Relaxed structures from a DFT study of randomly placed Ge atoms on Si sites in NiSi2 (Fm-3m); 2.9 per 100 lattice sites, or 4% of the Si sites

They can include metastable forms, forms that only their symmetry keeps from distorting, and reference structures, such as a clean host or a free molecule. Many lattices were held, and may come from another functional. Learned potentials proposed many of the starting structures, and made any amorphous part.

A periodic cell (6 Ge, 69 Ni and 132 Si atoms), relaxed in PBEsol with the lattice free:
207
Lattice="5.3818 -8.0865 8.0868 -10.8288 -8.1461 -2.7116 8.0871 -8.1103 -10.816" pbc="T T T"
Si -1.41 -14.912 -12.169
Ni -0.076 -16.29 -10.859
Ni 2.671 -13.465 -10.885
Ni -2.743 -13.55 -10.81
Ni 5.393 -10.81 -10.821
Si -1.401 -17.605 -9.479
Si 1.309 -17.625 -9.475
Si -4.099 -14.901 -9.475
Si -1.409 -14.896 -9.468
Ge 1.287 -14.885 -9.479
Ge 4.036 -14.877 -9.469
Si -1.395 -12.183 -9.472
Si 1.319 -12.15 -9.462
Si 4.027 -12.145 -9.476
Si 4.039 -9.471 -9.46
Si 6.738 -9.466 -9.468
Ni -0.051 -18.96 -8.133
Ni 2.654 -16.297 -8.062
Ni -2.748 -16.249 -8.125
Ni -5.437 -13.555 -8.115
Ni -0.074 -13.494 -8.083
Ni 5.409 -13.485 -8.088
Ni -2.736 -10.831 -8.111
Ni 2.678 -10.814 -8.11
Ni 8.088 -10.815 -8.118
Ni 5.395 -8.121 -8.109
Si 1.306 -20.296 -6.78
Si 3.968 -20.284 -6.79
Si -1.39 -17.595 -6.781
Si 1.287 -17.606 -6.769
Si 4.019 -17.591 -6.752
Si -4.086 -14.897 -6.77
Si -1.398 -14.89 -6.774
Si 4.016 -14.876 -6.752
Si 6.723 -14.865 -6.762
Si -6.785 -12.199 -6.765
Si -4.089 -12.193 -6.776
Si 1.32 -12.173 -6.772
Si 4.028 -12.167 -6.763
Si 6.737 -12.154 -6.764
Si 9.43 -12.163 -6.769
Si -4.077 -9.487 -6.756
Si -1.374 -9.484 -6.772
Si 1.335 -9.472 -6.756
Si 4.029 -9.465 -6.768
Si 6.743 -9.465 -6.763
Si 4.044 -6.765 -6.757
Si 1.312 -14.881 -6.74
Si -1.393 -12.169 -6.748
Ni 2.648 -18.94 -5.42
Ni -0.05 -16.242 -5.426
Ni 5.369 -16.22 -5.411
Ni -2.748 -13.539 -5.423
Ni 2.674 -13.518 -5.417
Ni 8.077 -13.517 -5.423
Ni -5.436 -10.844 -5.422
Ni -0.027 -10.819 -5.415
Ni 5.382 -10.809 -5.424
Ni -2.71 -8.148 -5.404
Ni 2.688 -8.112 -5.417
Si 1.317 -20.291 -4.081
Si 3.998 -20.283 -4.066
Si 6.679 -20.252 -4.08
Si -1.405 -17.566 -4.079
Si 1.308 -17.582 -4.074
Si 4.002 -17.576 -4.09
Si 6.713 -17.565 -4.065
Si 9.423 -17.547 -4.078
Si -4.097 -14.889 -4.077
Si -1.404 -14.896 -4.081
Si 1.31 -14.883 -4.084
Si 4.02 -14.869 -4.066
Si 6.725 -14.867 -4.08
Si 9.425 -14.861 -4.07
Si 12.131 -14.86 -4.092
Si -6.789 -12.199 -4.077
Si -4.087 -12.189 -4.069
Si -1.389 -12.181 -4.084
Si 1.325 -12.17 -4.089
Si 4.029 -12.164 -4.079
Si 6.729 -12.16 -4.075
Si 9.422 -12.158 -4.096
Si -9.486 -9.504 -4.067
Si -6.779 -9.497 -4.064
Si -4.082 -9.49 -4.075
Si -1.365 -9.481 -4.053
Si 1.328 -9.462 -4.075
Si 4.05 -9.447 -4.073
Si 6.715 -9.442 -4.079
Si -1.371 -6.769 -4.073
Si 1.347 -6.763 -4.062
Si 4.031 -6.757 -4.066
Si 1.336 -4.06 -4.059
Si -4.056 -6.793 -4.05
Ni -0.072 -13.565 -2.761
Ni 10.809 -13.534 -2.752
Ni 2.718 -10.775 -2.754
Ni 8.047 -10.77 -2.753
Ni -0.022 -18.907 -2.696
Ni 5.336 -18.907 -2.727
Ni -2.757 -16.237 -2.721
Ni 2.664 -16.228 -2.738
Ni 8.067 -16.214 -2.722
Ni -5.442 -13.541 -2.725
Ni 5.383 -13.521 -2.737
Ni -8.133 -10.852 -2.723
Ni -2.739 -10.836 -2.732
Ni -5.424 -8.156 -2.715
Ni -0.015 -8.103 -2.731
Ni 5.384 -8.091 -2.714
Ni -2.697 -5.421 -2.711
Ni 2.69 -5.405 -2.713
Si 1.302 -20.282 -1.37
Si -1.402 -17.584 -1.372
Si 1.31 -17.569 -1.378
Si 4.003 -17.568 -1.37
Si 6.707 -17.565 -1.386
Si -4.094 -14.888 -1.372
Si -1.397 -14.886 -1.379
Si 1.314 -14.904 -1.372
Si 4.033 -14.885 -1.398
Si 6.718 -14.865 -1.369
Si 9.419 -14.879 -1.375
Si 12.132 -14.852 -1.37
Si -6.785 -12.193 -1.369
Si -4.089 -12.187 -1.382
Si -1.408 -12.178 -1.371
Ge 1.321 -12.171 -1.398
Si 4.055 -12.162 -1.372
Si 6.699 -12.154 -1.378
Ge 9.43 -12.149 -1.368
Si -9.486 -9.508 -1.373
Si -6.785 -9.495 -1.371
Si -4.073 -9.487 -1.362
Si -1.382 -9.465 -1.403
Si 1.334 -9.431 -1.367
Si 4.03 -9.448 -1.369
Si 6.731 -9.445 -1.365
Si -6.772 -6.786 -1.382
Si -4.077 -6.769 -1.4
Si -1.357 -6.765 -1.362
Si 1.331 -6.755 -1.372
Si 4.041 -6.748 -1.361
Si -4.042 -4.052 -1.362
Si -1.363 -4.063 -1.36
Si 1.347 -4.055 -1.357
Ni -2.696 -8.142 -0.058
Ni -0.052 -16.238 -0.026
Ni 5.367 -16.226 -0.027
Ni 2.74 -13.586 -0.028
Ni -2.752 -13.542 -0.029
Ni 8.038 -13.534 0.008
Ni -5.434 -10.849 -0.03
Ni -0.083 -10.751 -0.026
Ni 5.382 -10.791 -0.017
Ni 2.688 -8.088 -0.015
Ni -0.004 -5.402 -0.014
Ni -0.003 -0.01 -0.005
Si -1.406 -17.582 1.316
Si -4.094 -14.885 1.321
Si -1.395 -14.885 1.327
Si 1.32 -14.91 1.315
Si 4.036 -14.88 1.346
Si 6.703 -14.867 1.329
Si -6.791 -12.189 1.323
Si -4.084 -12.183 1.334
Si -1.413 -12.173 1.3
Si 4.048 -12.157 1.327
Si 6.724 -12.149 1.337
Si -4.092 -9.49 1.316
Si -1.383 -9.451 1.35
Si 1.324 -9.429 1.332
Si 4.035 -9.444 1.335
Si 6.725 -9.444 1.331
Si -1.346 -6.758 1.329
Si 1.34 -6.749 1.343
Si 4.036 -6.745 1.334
Si -1.352 -4.054 1.348
Si 1.34 -4.051 1.337
Ge 1.327 -12.167 1.354
Si 9.419 -12.144 1.352
Ni -2.759 -16.243 2.672
Ni -0.039 -13.599 2.686
Ni -5.443 -13.536 2.667
Ni 5.378 -13.507 2.686
Ni -2.763 -10.794 2.664
Ni 2.717 -10.764 2.713
Ni 8.067 -10.791 2.688
Ni -0.016 -8.091 2.692
Ni 5.385 -8.089 2.686
Ni 2.688 -5.397 2.689
Si -4.098 -14.884 4.028
Si -1.411 -14.91 4.032
Ge -1.381 -12.17 4.042
Si 4.034 -12.152 4.035
Si -1.38 -9.431 4.025
Si 1.335 -9.442 4.039
Si 4.038 -9.435 4.041
Si 6.725 -9.444 4.037
Si 1.333 -6.749 4.037
Si 4.038 -6.743 4.041
Si 1.342 -12.153 4.054
Ni -2.791 -13.55 5.408
Ni -0.002 -10.76 5.411
Ni 5.376 -10.797 5.387
Ni 2.686 -8.089 5.386
Si 4.031 -9.442 6.734

A periodic cell (6 Ge, 69 Ni and 132 Si atoms), relaxed in PBEsol with the lattice free:
207
Lattice="8.0847 8.0859 -5.3877 -10.8366 8.1347 -2.7061 -0.0028 8.1319 13.5339" pbc="T T T"
Si -4.106 14.868 -6.738
Si -1.402 14.881 -6.712
Ni 8.044 8.114 -5.352
Ni -0.038 10.799 -5.381
Ni -2.745 13.522 -5.389
Si 4.04 6.75 -4.049
Si 1.32 9.447 -4.043
Si 4.024 9.449 -4.039
Si -4.074 9.469 -4.049
Si -1.383 9.46 -4.035
Si 6.725 9.459 -4.029
Si 4.009 12.142 -4.048
Ge -6.788 12.182 -4.05
Si -4.066 12.173 -4.037
Si -1.387 12.166 -4.046
Si 1.316 12.159 -4.033
Si -4.093 14.884 -4.046
Si -1.393 14.87 -4.035
Si 1.31 14.865 -4.04
Ni 2.661 5.435 -2.726
Ni -5.414 8.13 -2.681
Ni -0.03 8.108 -2.686
Ni 5.387 8.106 -2.691
Ni -8.163 10.807 -2.653
Ni -2.728 10.82 -2.686
Ni 2.662 10.792 -2.692
Ni -0.042 13.511 -2.695
Ni -5.41 13.569 -2.658
Ni -2.738 16.231 -2.69
Si -4.069 4.066 -1.344
Si -1.365 4.064 -1.344
Si 1.325 4.063 -1.332
Si -6.776 6.78 -1.339
Si -4.073 6.772 -1.344
Si -1.37 6.765 -1.333
Si 1.335 6.76 -1.342
Si 4.037 6.777 -1.334
Si 6.735 9.443 -1.327
Si -9.496 9.474 -1.336
Si -6.777 9.48 -1.341
Si -4.079 9.481 -1.335
Si -1.376 9.469 -1.342
Si 1.319 9.457 -1.331
Si 4.029 9.453 -1.339
Si 4.018 12.124 -1.328
Si -6.786 12.188 -1.312
Si -4.081 12.181 -1.341
Si -1.383 12.17 -1.333
Si 1.316 12.159 -1.341
Si -4.082 14.894 -1.323
Si -1.389 14.873 -1.342
Si 1.285 14.864 -1.331
Si -4.097 17.58 -1.338
Si -1.395 17.58 -1.33
Ni -2.716 2.713 0
Ni -5.423 5.421 0.003
Ni -0.009 5.413 0.011
Ni -8.127 8.138 0.011
Ni -2.724 8.13 0.003
Ni 2.682 8.113 0.017
Ni -5.426 10.834 0.014
Ni -0.031 10.817 0.013
Ni 5.378 10.788 0.028
Ni -2.729 13.533 0.017
Ni -5.443 16.241 0.022
Ni -0.045 16.223 0.016
Ni -2.753 18.925 0.016
Ni 2.628 13.472 0.056
Si -1.349 4.046 1.35
Si -4.072 6.772 1.335
Si -1.364 6.771 1.334
Si 1.342 4.06 1.364
Si 1.34 6.76 1.367
Si 4.041 6.759 1.367
Si -9.475 9.494 1.352
Si -6.789 9.496 1.352
Si -4.071 9.482 1.358
Si -1.377 9.472 1.367
Si 1.343 9.48 1.354
Si 4.03 9.454 1.38
Si 6.725 12.148 1.381
Si -9.49 12.19 1.361
Si -6.784 12.187 1.36
Si -4.082 12.185 1.365
Si -1.374 12.179 1.362
Si 1.31 12.153 1.388
Si 4.029 12.157 1.368
Si -6.79 14.893 1.369
Si -4.087 14.882 1.363
Si -1.384 14.878 1.376
Si 1.314 14.872 1.369
Si 4.015 14.86 1.407
Si -4.096 17.588 1.378
Si -1.401 17.57 1.359
Si 1.313 17.568 1.371
Si -1.4 20.28 1.371
Ni -2.712 5.35 2.646
Ni 0.004 2.701 2.712
Ni 2.695 5.408 2.721
Ni -5.461 8.166 2.672
Ni 0.023 8.157 2.684
Ni -8.132 10.843 2.709
Ni -2.724 10.843 2.709
Ni 2.687 10.816 2.729
Ni -5.437 13.537 2.714
Ni -0.031 13.526 2.726
Ni 5.369 13.494 2.73
Ni -2.743 16.23 2.721
Ni 2.656 16.215 2.729
Ni -0.067 18.892 2.689
Ni -2.783 21.603 2.694
Si -1.353 4.036 4.06
Ge -4.088 6.775 4.057
Ge -1.345 6.767 4.07
Si 1.367 6.766 4.069
Si -6.778 9.49 4.056
Si -4.078 9.508 4.065
Si -1.365 9.507 4.065
Si 1.339 9.472 4.079
Si 4.04 9.462 4.072
Si 6.727 12.142 4.065
Si -9.475 12.186 4.07
Si -6.786 12.19 4.062
Si -4.078 12.189 4.064
Si -1.376 12.182 4.075
Si 1.334 12.177 4.068
Si 4.029 12.163 4.086
Si 6.725 14.834 4.083
Si -6.786 14.895 4.065
Si -4.088 14.885 4.071
Si -1.381 14.884 4.07
Si 1.316 14.871 4.085
Si 4.022 14.864 4.075
Si -6.795 17.597 4.076
Si -4.09 17.591 4.069
Si -1.393 17.578 4.081
Si 1.313 17.556 4.082
Si -4.104 20.29 4.086
Si -1.417 20.261 4.077
Ni 2.701 8.117 5.425
Ni -5.435 10.844 5.409
Ni -0.005 10.844 5.42
Ni 5.386 10.808 5.431
Ni -8.127 13.542 5.41
Ni -2.729 13.539 5.415
Ni 2.676 13.523 5.431
Ni -5.434 16.242 5.412
Ni -0.039 16.227 5.438
Ni -2.748 18.928 5.437
Ni 0.03 5.374 5.453
Ni -2.724 8.189 5.48
Ni 5.339 16.182 5.459
Ni 2.695 18.902 5.476
Ni -0.047 21.645 5.51
Si -6.775 12.198 6.745
Si -9.479 14.9 6.743
Si -1.358 6.771 6.792
Si 1.356 6.757 6.767
Si -4.085 9.5 6.778
Si -1.354 9.493 6.761
Si 1.342 9.475 6.765
Si -4.085 12.196 6.763
Si -1.37 12.189 6.767
Si 1.329 12.18 6.785
Si 4.038 12.172 6.773
Si -6.785 14.899 6.77
Si -4.068 14.905 6.762
Si -1.384 14.883 6.783
Si 1.327 14.881 6.78
Si 4.014 14.863 6.801
Si 6.71 14.863 6.786
Si -6.777 17.612 6.757
Si -4.083 17.579 6.779
Si -1.383 17.591 6.783
Si 1.313 17.581 6.795
Si 4.031 17.567 6.796
Si -4.088 20.303 6.779
Si -1.399 20.286 6.799
Si 1.316 20.28 6.823
Ni 0.031 8.1 8.094
Ni 2.69 10.828 8.115
Ni -2.747 10.875 8.096
Ni -0.022 13.54 8.125
Ni 5.383 13.515 8.14
Ni -5.392 13.582 8.093
Ni -2.723 16.24 8.136
Ni 2.671 16.229 8.142
Ni -8.105 16.287 8.092
Ni -5.404 18.922 8.103
Si -4.093 9.485 9.473
Ge -1.361 9.48 9.472
Si 1.367 9.482 9.482
Ge -6.778 12.197 9.475
Si -4.047 12.201 9.482
Si -1.372 12.218 9.487
Si 1.338 12.184 9.474
Si 4.036 12.169 9.468
Ge -9.493 14.909 9.475
Si -6.752 14.931 9.479
Si -4.076 14.901 9.491
Si -1.371 14.892 9.485
Si 1.315 14.893 9.487
Si -6.785 17.587 9.492
Ni 0.008 10.87 10.858
Ni -2.722 13.558 10.851
Si -1.369 9.485 12.205
Si 1.345 9.504 12.185

A periodic cell (6 Ge, 69 Ni and 132 Si atoms), relaxed in PBEsol with the lattice free:
207
Lattice="-2.7147 -13.4593 0.0129 -10.87 2.7018 -8.0925 5.4406 -2.6811 -13.4883" pbc="T T T"
Si -6.78 -12.141 -20.218
Ge -6.786 -9.4 -20.224
Si -6.778 -6.684 -20.223
Si -6.788 -4.013 -20.231
Si -4.07 -1.33 -20.232
Ni -5.416 -13.459 -18.862
Ni -8.146 -10.821 -18.869
Ni -2.704 -5.35 -18.87
Ni -5.428 -2.672 -18.88
Ni -5.386 -8.016 -18.839
Si -9.509 -12.134 -17.512
Si -6.781 -12.108 -17.52
Si -4.067 -12.1 -17.522
Si -6.756 -9.401 -17.497
Si -4.065 -9.409 -17.521
Si -6.784 -6.704 -17.526
Si -4.053 -6.695 -17.513
Si -1.36 -6.714 -17.528
Si -6.782 -4.02 -17.527
Si -4.07 -4.015 -17.529
Si -1.349 -4.014 -17.526
Si -6.786 -1.329 -17.535
Si -4.063 -1.333 -17.528
Si -1.351 -1.336 -17.53
Ni -2.717 -13.443 -16.172
Ni -5.417 -10.762 -16.168
Ni -0.004 -10.756 -16.174
Ni -2.707 -8.062 -16.175
Ni -5.421 -5.355 -16.176
Ni -0.004 -5.372 -16.177
Ni -8.136 -2.673 -16.181
Ni -2.707 -2.676 -16.177
Ni -5.422 0.001 -16.18
Ni -8.107 -8.025 -16.14
Si -1.368 -14.786 -14.818
Si -9.503 -12.107 -14.828
Si -6.781 -12.103 -14.828
Si -4.072 -12.103 -14.826
Si -1.356 -12.102 -14.825
Si 1.355 -12.101 -14.829
Si -9.5 -9.409 -14.799
Si -6.784 -9.412 -14.823
Si -4.065 -9.407 -14.829
Si -1.357 -9.411 -14.828
Si 1.353 -9.395 -14.84
Si -9.481 -6.707 -14.825
Si -6.769 -6.697 -14.818
Si -4.072 -6.717 -14.837
Si -1.355 -6.713 -14.829
Si 1.358 -6.714 -14.834
Si -6.786 -4.018 -14.834
Si -4.068 -4.016 -14.828
Si -1.357 -4.026 -14.835
Si 1.362 -4.026 -14.829
Si -6.783 -1.332 -14.832
Si -4.071 -1.336 -14.833
Si -1.35 -1.33 -14.833
Ni -0.006 -13.455 -13.483
Ni -5.426 -13.446 -13.479
Ni -8.137 -10.77 -13.48
Ni -2.717 -10.756 -13.482
Ni 2.692 -10.712 -13.514
Ni -5.418 -8.062 -13.486
Ni -0.002 -8.058 -13.49
Ni -8.13 -5.351 -13.48
Ni -2.72 -5.373 -13.492
Ni 2.719 -5.381 -13.486
Ni -5.431 -2.676 -13.485
Ni 0.002 -2.678 -13.49
Ni -8.136 0.005 -13.487
Si 1.341 -12.101 -12.154
Si -9.495 -6.708 -12.154
Si -1.357 -4.024 -12.161
Si 1.361 -14.803 -12.137
Si -9.5 -12.101 -12.128
Si -6.789 -12.108 -12.13
Si -4.067 -12.103 -12.131
Si -1.36 -12.103 -12.134
Si -9.498 -9.426 -12.122
Si -6.772 -9.419 -12.146
Si -4.076 -9.414 -12.135
Si -1.364 -9.397 -12.144
Si 1.36 -9.399 -12.135
Si -6.784 -6.718 -12.142
Si -4.071 -6.711 -12.135
Si -1.363 -6.72 -12.141
Si 1.374 -6.731 -12.144
Si -9.502 -4.017 -12.139
Si -6.783 -4.019 -12.13
Si -4.077 -4.027 -12.142
Si 1.359 -4.031 -12.147
Si 4.081 -4.033 -12.138
Si -9.498 -1.335 -12.136
Si -6.787 -1.335 -12.137
Si -4.081 -1.319 -12.146
Si -1.36 -1.337 -12.146
Si 1.364 -1.34 -12.139
Ni -2.712 -13.455 -10.792
Ni -10.865 -10.767 -10.78
Ni -5.43 -10.764 -10.789
Ni -0.029 -10.721 -10.815
Ni -8.103 -8.098 -10.82
Ni -2.731 -8.062 -10.797
Ni 2.734 -8.057 -10.788
Ni -5.43 -5.371 -10.796
Ni 0.031 -5.406 -10.825
Ni -10.887 -5.324 -10.815
Ni -8.138 -2.674 -10.788
Ni 2.72 -2.693 -10.802
Ni -2.75 -2.647 -10.82
Ni -5.436 0.017 -10.789
Si -1.365 -9.408 -9.46
Si 1.363 -1.341 -9.45
Si -6.785 -12.104 -9.431
Si -4.085 -12.116 -9.445
Si -1.376 -12.108 -9.43
Ge 1.363 -12.101 -9.43
Si -12.235 -9.424 -9.437
Si -9.49 -9.446 -9.442
Si -6.79 -9.422 -9.435
Si -4.079 -9.409 -9.438
Si 1.375 -9.386 -9.436
Ge -9.502 -6.719 -9.44
Si -6.763 -6.715 -9.436
Si -4.083 -6.727 -9.441
Si -1.358 -6.745 -9.44
Si 1.374 -6.711 -9.448
Si -9.503 -3.995 -9.432
Si -6.788 -4.025 -9.444
Si -4.101 -4.023 -9.436
Ge -1.362 -4.034 -9.442
Si 1.388 -4.033 -9.44
Si -9.497 -1.342 -9.431
Si -6.789 -1.33 -9.438
Si -4.082 -1.334 -9.441
Si -1.354 -1.312 -9.442
Si -9.505 1.353 -9.438
Si -6.796 1.352 -9.44
Ni -0.019 -13.49 -8.054
Ni -8.14 -10.772 -8.079
Ni -2.757 -10.784 -8.116
Ni -10.862 -8.14 -8.089
Ni -5.441 -8.072 -8.086
Ni 0.038 -8.033 -8.109
Ni -2.761 -5.41 -8.064
Ni -8.107 -5.333 -8.058
Ni -10.865 -2.67 -8.083
Ni -5.442 -2.672 -8.089
Ni 0.037 -2.662 -8.067
Ni -8.146 0.011 -8.085
Ni -2.725 0.012 -8.095
Si -1.362 -1.339 -6.769
Si -6.791 -12.113 -6.73
Si -4.078 -12.106 -6.728
Si -1.353 -12.126 -6.742
Si -9.506 -9.427 -6.729
Si -6.794 -9.416 -6.734
Si -4.106 -9.417 -6.735
Ge -1.356 -9.415 -6.733
Si -9.477 -6.717 -6.709
Si -6.791 -6.725 -6.734
Si -4.092 -6.729 -6.724
Si -1.361 -6.699 -6.735
Si 1.373 -6.716 -6.737
Si -9.504 -4.02 -6.737
Si -6.78 -4.012 -6.722
Si -4.099 -4.042 -6.748
Si -1.356 -4.032 -6.718
Si 1.368 -4.032 -6.742
Si -9.504 -1.334 -6.736
Si -6.793 -1.335 -6.74
Si -4.076 -1.335 -6.744
Si 1.365 -1.344 -6.721
Si -6.785 1.352 -6.74
Ni -2.692 -13.426 -5.401
Ni -5.448 -10.762 -5.382
Ni -8.143 -8.081 -5.376
Ni -2.756 -8.043 -5.35
Ni -5.447 -5.378 -5.377
Ni 0.017 -5.375 -5.392
Ni -2.758 -2.716 -5.423
Ni -5.435 0.008 -5.394
Ni 0.031 -10.792 -5.348
Si 1.383 -1.349 -4.052
Si -6.795 -12.106 -4.027
Si -4.083 -12.086 -4.035
Si -1.353 -12.109 -4.024
Si -6.797 -9.422 -4.032
Si -4.081 -9.418 -4.03
Si -1.362 -9.42 -4.012
Si -6.794 -6.727 -4.034
Si -4.091 -6.716 -4.026
Si -1.364 -6.71 -4.047
Si -1.36 -4.059 -4.044
Si -4.081 -4.032 -4.039
Si -4.106 -1.345 -4.043
Ge -1.361 -1.344 -4.04
Ni -2.729 -10.773 -2.681
Ni -2.727 -5.371 -2.689
Ni 0.035 -2.726 -2.668
Ni -2.755 0.032 -2.662
Si -1.378 -9.415 -1.362
Si -4.075 -12.115 -1.328
Si -1.359 -6.715 -1.346
Si -1.356 -4.037 -1.342
Si -1.363 -1.352 -1.329
Ni -0.003 -0.015 -0.003
